Relaxed structures from a DFT study of these cases:
- isopropoxodimethylaluminium adsorbed on a full inhibitor layer of bis(dimethylamino)dimethylsilane (bound by SiMe2(NMe2)2 → SiC6H17N2* + ½ H2; 1.9 per nm²) on bare Ru(0001)
- the reaction AlMe2(OiPr) → AlMe(OiPr)* + Me* (AlMe2(OiPr) = isopropoxodimethylaluminium) at a full inhibitor layer of bis(dimethylamino)dimethylsilane (bound by SiMe2(NMe2)2 → SiC6H17N2* + ½ H2; 1.9 per nm²) on bare Ru(0001)
- isopropoxodimethylaluminium adsorbed on a full inhibitor layer of bis(dimethylamino)dimethylsilane (bound by SiMe2(NMe2)2 → SiC6H17N2* + ½ H2; 1.9 per nm²), less one molecule per cell, on bare Ru(0001)
- the reaction AlMe2(OiPr) → AlMe(OiPr)* + Me* (AlMe2(OiPr) = isopropoxodimethylaluminium) at a full inhibitor layer of bis(dimethylamino)dimethylsilane (bound by SiMe2(NMe2)2 → SiC6H17N2* + ½ H2; 1.9 per nm²), less one molecule per cell, on bare Ru(0001)

They can include metastable forms and reference structures, such as a clean host or a free molecule. Learned potentials proposed many of the starting structures, and made any amorphous part.

A slab (AlC17H47N4ORu100Si2), relaxed in r2SCAN+rVV10 with the first 50 atoms held:
172
Lattice="13.485 0 0 -6.7425 11.6784 0 0 0 25" pbc="T T F"
Ru 0 1.557 6
Ru 2.697 1.557 6
Ru 5.394 1.557 6
Ru 8.091 1.557 6
Ru 10.788 1.557 6
Ru -1.349 3.893 6
Ru 1.348 3.893 6
Ru 4.045 3.893 6
Ru 6.742 3.893 6
Ru 9.439 3.893 6
Ru -2.697 6.229 6
Ru 0 6.229 6
Ru 2.697 6.229 6
Ru 5.394 6.229 6
Ru 8.091 6.229 6
Ru -4.046 8.564 6
Ru -1.349 8.564 6
Ru 1.348 8.564 6
Ru 4.045 8.564 6
Ru 6.742 8.564 6
Ru -5.394 10.9 6
Ru -2.697 10.9 6
Ru 0 10.9 6
Ru 2.697 10.9 6
Ru 5.394 10.9 6
Ru 1.348 0.779 8.126
Ru 4.045 0.779 8.126
Ru 6.742 0.779 8.126
Ru 9.439 0.779 8.126
Ru 12.136 0.779 8.126
Ru 0 3.114 8.126
Ru 2.697 3.114 8.126
Ru 5.394 3.114 8.126
Ru 8.091 3.114 8.126
Ru 10.788 3.114 8.126
Ru -1.349 5.45 8.126
Ru 1.348 5.45 8.126
Ru 4.045 5.45 8.126
Ru 6.742 5.45 8.126
Ru 9.439 5.45 8.126
Ru -2.697 7.786 8.126
Ru 0 7.786 8.126
Ru 2.697 7.786 8.126
Ru 5.394 7.786 8.126
Ru 8.091 7.786 8.126
Ru -4.046 10.121 8.126
Ru -1.349 10.121 8.126
Ru 1.348 10.121 8.126
Ru 4.045 10.121 8.126
Ru 6.742 10.121 8.126
Ru 8.089 1.553 10.241
Ru -1.344 3.886 10.243
Ru 9.446 3.903 10.246
Ru -0.003 6.226 10.24
Ru 2.702 6.214 10.24
Ru -1.35 8.57 10.249
Ru 1.341 8.568 10.231
Ru 6.747 8.566 10.247
Ru -5.398 10.898 10.246
Ru -2.701 10.896 10.231
Ru 0.001 10.9 10.235
Ru 5.397 10.905 10.249
Ru 10.808 1.55 10.26
Ru -0.009 1.567 10.278
Ru 2.691 1.562 10.252
Ru 5.399 1.556 10.252
Ru 1.342 3.879 10.26
Ru 4.057 3.887 10.26
Ru 6.726 3.895 10.271
Ru -2.708 6.236 10.27
Ru 5.394 6.22 10.251
Ru 8.087 6.219 10.25
Ru -4.046 8.562 10.261
Ru 4.055 8.56 10.254
Ru 2.701 10.908 10.264
Ru 4.05 0.734 12.279
Ru 6.747 0.738 12.285
Ru 1.388 0.772 12.29
Ru 9.443 0.815 12.325
Ru 2.674 3.095 12.279
Ru 8.091 3.13 12.261
Ru 10.742 3.077 12.302
Ru 4.002 5.446 12.336
Ru -1.355 5.468 12.289
Ru 1.343 5.477 12.273
Ru 9.418 5.463 12.281
Ru 0.01 7.759 12.289
Ru 2.664 7.806 12.295
Ru 5.424 7.799 12.278
Ru 8.102 7.804 12.278
Ru -4.059 10.135 12.289
Ru 1.366 10.108 12.334
Ru 4.032 10.076 12.311
Ru 6.763 10.081 12.278
Ru -1.344 10.173 12.307
Ru 12.199 0.716 12.385
Ru 5.383 3.058 12.375
Ru -0.026 3.165 12.405
Ru 6.75 5.463 12.385
Ru -2.719 7.796 12.388
C 2.686 9.265 14.009
C 10.184 2.294 14.234
H 9.76 1.249 14.337
H -2.301 4.755 14.438
H -0.719 5.632 14.403
H 2.582 8.223 14.396
Al -0.928 8.756 14.406
H 3.626 9.66 14.426
H 1.097 1.169 14.476
C 3.718 5.331 14.473
H 1.856 9.841 14.468
H 5.361 7.342 14.574
N 12.534 0.65 14.742
H 4.229 1.12 14.739
H 7.463 2.54 14.733
N 5.374 2.892 14.654
N -0.557 3.536 14.727
H 2.868 4.686 14.701
N 6.623 5.626 14.679
H 7.094 7.689 14.717
O -2.493 7.904 14.661
H 6.46 1.098 14.818
H 3.272 2.607 14.781
H 9.469 2.932 14.763
H -5.971 11.138 14.841
C -1.298 4.81 14.879
H 8.705 5.866 14.862
H 3.491 6.305 14.916
H -3.739 10.281 14.95
C 0.471 0.485 15.073
C 4.192 2.144 15.139
Si 11.79 2.216 15.131
C 6.297 7.021 15.055
H -4.47 7.934 15.089
H 5.411 10.296 15.079
C 6.542 2.143 15.152
H 8.127 4.241 15.226
Si 5.227 4.61 15.177
C 7.899 5.295 15.338
H 1.338 2.874 15.428
H 1.109 4.623 15.357
H 4.011 11.353 15.368
C 5.089 11.261 15.482
C 0.627 3.674 15.596
C -3.533 8.222 15.581
H -1.396 5.1 15.934
C -3.616 9.712 15.88
H 0.666 0.677 16.14
H 6.183 7.127 16.145
C -0.063 9.197 16.141
H 4.183 2.086 16.238
H 0.207 10.259 16.184
H 6.59 2.154 16.25
H 0.864 8.63 16.276
H 7.865 5.544 16.407
H -2.712 10.067 16.382
H -4.473 9.918 16.528
H -3.295 6.336 16.608
H 5.339 11.302 16.551
H 0.345 3.698 16.658
C -3.352 7.399 16.847
C 11.53 2.303 16.996
H -0.701 8.987 17.003
C 5.267 4.571 17.064
H 10.703 1.653 17.289
H 11.261 3.319 17.299
H 4.39 4.044 17.446
H -2.43 7.682 17.358
H 6.152 4.092 17.489
H 5.218 5.586 17.466
H -4.188 7.556 17.533
H -1.079 2.009 17.579

A slab (C12H34N4Ru100Si2), relaxed in r2SCAN+rVV10 with the first 50 atoms held:
152
Lattice="13.485 0 0 -6.7425 11.6784 0 0 0 25" pbc="T T F"
Ru 0 1.557 6
Ru 2.697 1.557 6
Ru 5.394 1.557 6
Ru 8.091 1.557 6
Ru 10.788 1.557 6
Ru -1.349 3.893 6
Ru 1.348 3.893 6
Ru 4.045 3.893 6
Ru 6.742 3.893 6
Ru 9.439 3.893 6
Ru -2.697 6.229 6
Ru 0 6.229 6
Ru 2.697 6.229 6
Ru 5.394 6.229 6
Ru 8.091 6.229 6
Ru -4.046 8.564 6
Ru -1.349 8.564 6
Ru 1.348 8.564 6
Ru 4.045 8.564 6
Ru 6.742 8.564 6
Ru -5.394 10.9 6
Ru -2.697 10.9 6
Ru 0 10.9 6
Ru 2.697 10.9 6
Ru 5.394 10.9 6
Ru 1.348 0.779 8.126
Ru 4.045 0.779 8.126
Ru 6.742 0.779 8.126
Ru 9.439 0.779 8.126
Ru 12.136 0.779 8.126
Ru 0 3.114 8.126
Ru 2.697 3.114 8.126
Ru 5.394 3.114 8.126
Ru 8.091 3.114 8.126
Ru 10.788 3.114 8.126
Ru -1.349 5.45 8.126
Ru 1.348 5.45 8.126
Ru 4.045 5.45 8.126
Ru 6.742 5.45 8.126
Ru 9.439 5.45 8.126
Ru -2.697 7.786 8.126
Ru 0 7.786 8.126
Ru 2.697 7.786 8.126
Ru 5.394 7.786 8.126
Ru 8.091 7.786 8.126
Ru -4.046 10.121 8.126
Ru -1.349 10.121 8.126
Ru 1.348 10.121 8.126
Ru 4.045 10.121 8.126
Ru 6.742 10.121 8.126
Ru 8.083 1.555 10.242
Ru -1.338 3.891 10.242
Ru 9.444 3.897 10.242
Ru -1.349 8.568 10.239
Ru 6.746 8.565 10.241
Ru -5.394 10.903 10.234
Ru 5.392 10.9 10.242
Ru -0.009 1.564 10.274
Ru 2.691 1.557 10.252
Ru 5.396 1.56 10.257
Ru 10.805 1.557 10.25
Ru 1.34 3.884 10.264
Ru 4.051 3.89 10.259
Ru 6.726 3.901 10.276
Ru -2.699 6.232 10.255
Ru -0.003 6.23 10.26
Ru 2.699 6.222 10.254
Ru 5.396 6.22 10.251
Ru 8.088 6.224 10.252
Ru -4.042 8.564 10.25
Ru 1.346 8.569 10.258
Ru 4.041 8.567 10.253
Ru -2.694 10.902 10.25
Ru 0 10.902 10.254
Ru 2.693 10.903 10.261
Ru 4.044 0.743 12.289
Ru 6.741 0.74 12.294
Ru 1.389 0.771 12.289
Ru 9.436 0.788 12.311
Ru 2.669 3.093 12.284
Ru 8.091 3.133 12.264
Ru 10.74 3.085 12.3
Ru -1.364 5.475 12.303
Ru 1.338 5.477 12.284
Ru 4.01 5.469 12.341
Ru 9.444 5.475 12.283
Ru -2.697 7.8 12.302
Ru 0.002 7.797 12.299
Ru 2.662 7.8 12.297
Ru 5.388 7.824 12.272
Ru 8.132 7.812 12.28
Ru -4.043 10.123 12.297
Ru -1.349 10.118 12.306
Ru 1.341 10.116 12.312
Ru 4.029 10.087 12.291
Ru 6.769 10.083 12.267
Ru 12.17 0.698 12.372
Ru -0.017 3.138 12.418
Ru 5.38 3.089 12.38
Ru 6.769 5.485 12.385
C 10.164 2.378 14.246
H 9.61 1.402 14.342
H -2.021 4.792 14.441
C 3.81 5.578 14.485
H 0.942 0.672 14.603
H 5.626 7.546 14.557
N 12.307 0.465 14.654
H 3.254 2.892 14.737
N 5.365 3.042 14.651
N -0.48 3.34 14.738
H -0.371 5.454 14.679
N 6.737 5.718 14.666
H 7.388 7.728 14.72
H 4.113 1.346 14.79
H 7.433 2.585 14.77
H 9.535 3.095 14.778
H 2.899 5.076 14.82
H 3.724 6.614 14.83
H 4.887 10.151 14.765
H 7.095 10.705 14.816
H 6.356 1.199 14.872
H 8.824 5.899 14.876
C -1.076 4.673 14.996
C 6.523 7.134 15.039
H 3.605 11.342 14.991
C 0.17 0.071 15.098
Si 11.757 2.1 15.112
C 4.133 2.386 15.141
C 6.486 2.244 15.183
H 8.194 4.274 15.184
Si 5.29 4.774 15.17
C 4.646 11.122 15.219
H 1.369 4.117 15.322
C 7.999 5.33 15.325
H 1.275 2.36 15.425
C 0.725 3.279 15.588
H -1.287 4.828 16.064
H 6.41 7.246 16.128
H 0.277 0.163 16.19
H 4.09 2.385 16.24
H 6.522 2.279 16.281
H 4.778 11.045 16.306
H 7.962 5.548 16.401
H 0.466 3.37 16.651
C 11.55 2.11 16.985
C 5.342 4.739 17.056
H 10.691 1.493 17.257
H 11.347 3.118 17.355
H 5.373 5.759 17.447
H 12.417 1.729 17.53
H 6.191 4.199 17.482
H 4.429 4.287 17.452
